Relaxed surfaces of N3Sc4Al (P63/mmc)

Miller indices refer to the conventional cell with roughly a = 3.2 Å, c = 24.8 Å. A slab's termination, or an adsorbate's site, needn't be the most stable one. Unless it was free, the lattice is the bulk crystal's, which may come from another functional.

A (10-10) slab (8 Al, 24 N and 32 Sc atoms), relaxed in r2SCAN:
64
Lattice="3.194 0 0 0 24.8946 0 0 0 30.5745" pbc="T T F"
Al 0 18.671 7.886
Sc 1.597 16.247 8.509
Sc 1.597 21.095 8.509
N 0 15.162 9.412
N 0 22.18 9.412
Al 1.597 18.671 10.235
Sc 1.597 13.835 10.397
Sc 1.597 23.507 10.397
N 0 12.569 11.205
Sc 0 16.36 11.248
Sc 0 20.982 11.248
N 0 24.773 11.205
Sc 1.597 1.138 12.092
Sc 1.597 11.309 12.092
N 1.597 15.145 12.147
N 1.597 22.197 12.147
N 0 2.539 12.93
N 0 9.909 12.93
Sc 0 13.795 13.067
Sc 0 23.547 13.067
Al 0 18.671 13.253
Sc 1.597 3.716 13.707
Sc 1.597 8.732 13.707
N 1.597 12.478 13.907
N 1.597 24.864 13.907
Sc 1.597 16.277 14.054
Sc 1.597 21.065 14.054
Sc 0 1.257 14.783
Al 0 6.224 14.778
Sc 0 11.191 14.783
N 0 15.105 14.942
N 0 22.237 14.942
N 1.597 2.657 15.632
N 1.597 9.79 15.632
Sc 1.597 13.704 15.791
Al 1.597 18.671 15.796
Sc 1.597 23.638 15.791
Sc 0 3.829 16.52
Sc 0 8.618 16.52
N 0 0.031 16.667
N 0 12.416 16.667
Sc 0 16.163 16.867
Sc 0 21.179 16.867
Al 1.597 6.224 17.321
Sc 1.597 1.348 17.507
Sc 1.597 11.099 17.507
N 1.597 14.986 17.644
N 1.597 22.356 17.644
N 0 2.698 18.428
N 0 9.749 18.428
Sc 0 13.585 18.483
Sc 0 23.757 18.483
Sc 1.597 3.913 19.326
Sc 1.597 8.534 19.326
N 1.597 0.121 19.37
N 1.597 12.326 19.37
Sc 0 1.388 20.178
Sc 0 11.06 20.178
Al 0 6.224 20.339
N 1.597 2.715 21.162
N 1.597 9.733 21.162
Sc 0 3.8 22.065
Sc 0 8.648 22.065
Al 1.597 6.224 22.688

A (0001) slab (2 Al, 6 N and 8 Sc atoms), relaxed in r2SCAN with the first 9 atoms held:
16
Lattice="3.194 0 0 -1.597 2.7661 0 0 0 37.3658" pbc="T T F"
Sc 1.597 0.922 12.508
N 0 1.844 13.891
Sc 0 0 15.04
Al 1.597 0.922 17.468
Sc 0 0 19.897
N 0 1.844 21.046
Sc 1.597 0.922 22.429
N 0 0 23.692
Sc 0 1.844 24.955
Sc 0 0 7.452
N 1.597 0.922 8.607
Sc 0 1.844 9.986
N 0 0 11.261
N 1.597 0.922 26.326
Sc 0 0 27.492
Al 0 1.844 29.876

A (10-11) slab (8 Al, 24 N and 32 Sc atoms), relaxed in r2SCAN with the first 41 atoms held:
64
Lattice="3.194 0 0 1.597 25.0478 0 0 0 30.6686" pbc="T T F"
Sc 1.597 0.543 11.674
Al 1.597 18.048 11.764
N 3.194 11.76 11.993
Sc 1.597 22.978 12.312
Sc 3.194 15.532 12.412
N 3.194 1.815 12.743
Sc 1.597 10.403 12.77
Sc 3.194 20.36 12.948
N 1.597 14.288 13.201
N 3.194 24.131 13.367
N 3.194 8.927 13.533
Sc 1.597 2.855 13.786
Sc 3.194 12.812 13.965
N 1.597 21.4 13.992
Sc 1.597 7.683 14.323
Sc 3.194 0.237 14.423
Al 3.194 17.742 14.513
N 1.597 11.455 14.742
Al 3.194 5.167 14.971
Sc 3.194 22.672 15.061
Sc 1.597 15.226 15.161
N 1.597 1.509 15.492
Sc 3.194 10.097 15.519
Sc 1.597 20.054 15.698
N 3.194 13.982 15.951
N 1.597 23.826 16.117
N 1.597 8.622 16.283
Sc 3.194 2.55 16.536
Sc 1.597 12.507 16.714
N 3.194 21.095 16.741
Sc 3.194 7.378 17.072
Sc 3.194 24.98 17.172
Al 1.597 17.437 17.262
N 3.194 11.149 17.491
Al 1.597 4.862 17.72
Sc 1.597 22.367 17.81
Sc 3.194 14.921 17.91
N 3.194 1.204 18.242
Sc 1.597 9.792 18.268
N 1.597 13.677 18.7
N 3.194 23.521 18.866
Sc 3.194 20.996 7.629
N 1.597 21.982 8.475
Al 3.194 18.287 9.259
Sc 1.597 15.791 9.708
Sc 3.194 23.262 9.675
Sc 1.597 20.619 10.252
N 3.194 14.583 10.463
N 1.597 24.426 10.61
N 3.194 21.751 11.231
Sc 1.597 13.12 11.313
N 3.194 8.351 19.052
Sc 1.597 2.294 19.29
Sc 3.194 12.218 19.404
Sc 1.597 7.048 19.822
Sc 1.597 24.713 19.823
N 1.597 10.837 20.207
Al 3.194 4.571 20.439
Sc 3.194 9.499 20.907
N 1.597 0.903 20.96
N 1.597 8.032 21.759
Sc 3.194 1.916 21.961
Sc 3.194 6.83 22.509
Al 1.597 4.311 22.773

A (10-12) slab (8 Al, 24 N and 32 Sc atoms), relaxed in r2SCAN with the first 38 atoms held:
64
Lattice="3.194 0 0 0 25.5019 0 0 0 30.0475" pbc="T T F"
Sc 0 14.655 11.797
Sc 0 24.735 12.148
N 0 7.968 12.2
N 1.597 13.333 12.447
Sc 1.597 22.069 12.5
Sc 1.597 6.646 12.85
Sc 0 19.397 12.85
Sc 0 11.784 13.048
Al 0 4.075 13.224
N 1.597 0.383 13.348
N 1.597 10.351 13.674
N 0 23.102 13.674
N 1.597 20.319 14
Al 0 16.626 14.124
Sc 0 8.918 14.3
Sc 0 1.304 14.497
Sc 1.597 14.055 14.497
Sc 1.597 24.135 14.848
N 1.597 7.368 14.9
N 0 12.733 15.148
Sc 0 21.469 15.2
Sc 0 6.046 15.551
Sc 1.597 18.797 15.551
Sc 1.597 11.184 15.748
Al 1.597 3.475 15.924
N 0 25.284 16.048
N 0 9.751 16.374
N 1.597 22.502 16.374
N 0 19.719 16.7
Al 1.597 16.026 16.824
Sc 1.597 8.318 17
Sc 1.597 0.704 17.197
Sc 0 13.455 17.197
Sc 0 23.535 17.548
N 0 6.768 17.6
N 1.597 12.133 17.848
Sc 1.597 20.869 17.9
Sc 1.597 5.446 18.251
Sc 0 20.599 7.624
N 1.597 21.484 8.573
Al 0 17.728 8.942
Sc 1.597 15.19 9.13
N 0 13.916 9.76
Sc 0 22.631 9.906
Sc 1.597 19.94 10.192
Sc 1.597 12.359 10.454
N 0 10.963 11.003
N 1.597 23.675 10.963
N 0 20.959 11.292
Al 1.597 17.22 11.39
Sc 1.597 9.494 11.66
Sc 0 10.607 18.387
Al 0 2.881 18.658
N 1.597 24.644 18.756
N 1.597 9.138 19.044
N 0 21.929 19.085
Sc 0 7.743 19.594
Sc 0 0.161 19.855
Sc 1.597 22.973 20.141
N 1.597 6.186 20.288
Sc 0 4.912 20.917
Al 1.597 2.373 21.106
N 0 24.119 21.475
Sc 1.597 25.005 22.424
